Relaxed structures from a DFT study of a free-standing (001) film of 6 cation layers cut from θ (C2/m) Al2O3; indexed on a 11.8 × 2.9 × 5.6 Å cell, bare

They can include metastable forms, forms that only their symmetry keeps from distorting, and reference structures, such as a clean host or a free molecule. Many lattices were held, and may come from another functional. Learned potentials proposed many of the starting structures, and made any amorphous part.

A film (12 Al and 18 O atoms), relaxed in r2SCAN+rVV10:
30
Lattice="2.9037 0 0 1.4518 5.8857 0 0 0 29.5" pbc="T T F"
O 1.455 3.18 6.989
O 2.908 0.403 7.41
Al 1.456 1.529 7.544
Al 1.456 4.513 8.08
O 1.456 1.948 9.243
O 2.908 4.488 9.223
Al 2.908 2.137 10.332
O 2.908 0.365 10.745
Al 2.908 5.318 10.886
O 1.456 2.805 11.437
O 2.908 5 12.627
Al 1.456 2.332 13.146
O 2.908 1.368 13.386
Al 1.456 5.4 13.733
O 1.456 3.574 14.429
O 2.908 5.59 15.071
Al 2.908 3.764 15.767
O 2.908 1.91 16.115
Al 1.456 0.946 16.354
O 1.456 4.164 16.873
O 1.456 0.474 18.063
Al 1.456 3.846 18.614
O 2.908 2.914 18.755
Al 2.908 1.141 19.168
O 1.456 1.331 20.257
O 1.456 4.676 20.277
Al 2.908 4.651 21.42
Al 1.456 1.749 21.956
O 2.908 2.875 22.089
O 1.458 0.099 22.511

A film (12 Al and 18 O atoms), relaxed in r2SCAN+rVV10:
30
Lattice="2.9037 0 0 1.4518 5.8857 0 0 0 29.3" pbc="T T F"
O 3.103 3.011 7.022
O 2.418 0.224 7.209
Al 0.932 1.222 7.38
Al 1.569 3.73 7.995
O 1.435 2.06 8.913
O 2.885 4.169 9.298
Al 2.89 2.267 10.136
O 2.901 0.427 10.398
Al 2.9 5.375 10.639
O 1.44 2.684 11.254
O 2.898 5.002 12.365
Al 1.443 2.233 12.945
O 2.895 1.289 13.199
Al 1.445 5.332 13.497
O 1.445 3.514 14.185
O 2.897 5.515 14.844
Al 2.897 3.702 15.537
O 2.897 1.846 15.885
Al 1.445 0.878 16.122
O 1.445 4.094 16.642
O 1.445 0.406 17.831
Al 1.445 3.779 18.383
O 2.897 2.847 18.525
Al 2.897 1.075 18.936
O 1.445 1.265 20.025
O 1.445 4.61 20.046
Al 2.897 4.584 21.189
Al 1.445 1.683 21.725
O 2.897 2.809 21.858
O 1.445 0.033 22.278

A film (12 Al and 18 O atoms), relaxed in r2SCAN+rVV10:
30
Lattice="2.9037 0 0 1.4518 5.8857 0 0 0 29.6" pbc="T T F"
O 1.445 3.148 7.02
O 2.898 0.371 7.436
Al 1.446 1.497 7.57
Al 1.446 4.483 8.109
O 1.447 1.912 9.27
O 2.898 4.457 9.252
Al 2.899 2.106 10.358
O 2.898 0.334 10.777
Al 2.897 5.286 10.919
O 1.449 2.779 11.46
O 2.897 4.975 12.661
Al 1.451 2.309 13.17
O 2.903 1.353 13.422
Al 1.445 5.386 13.77
O 1.439 3.538 14.459
O 2.899 5.597 15.085
Al 2.937 3.737 15.793
O 2.783 1.876 16.272
Al 1.321 0.869 16.443
O 1.518 4.223 16.834
O 1.001 0.338 18.168
Al 1.854 4.405 18.616
O 3.293 3.348 18.84
Al 0.539 1.652 19.32
O 1.988 1.597 20.286
O 1.842 4.853 20.48
Al 3.3 4.838 21.532
Al 1.914 1.956 22.059
O 3.36 3.044 22.202
O 1.799 0.324 22.58
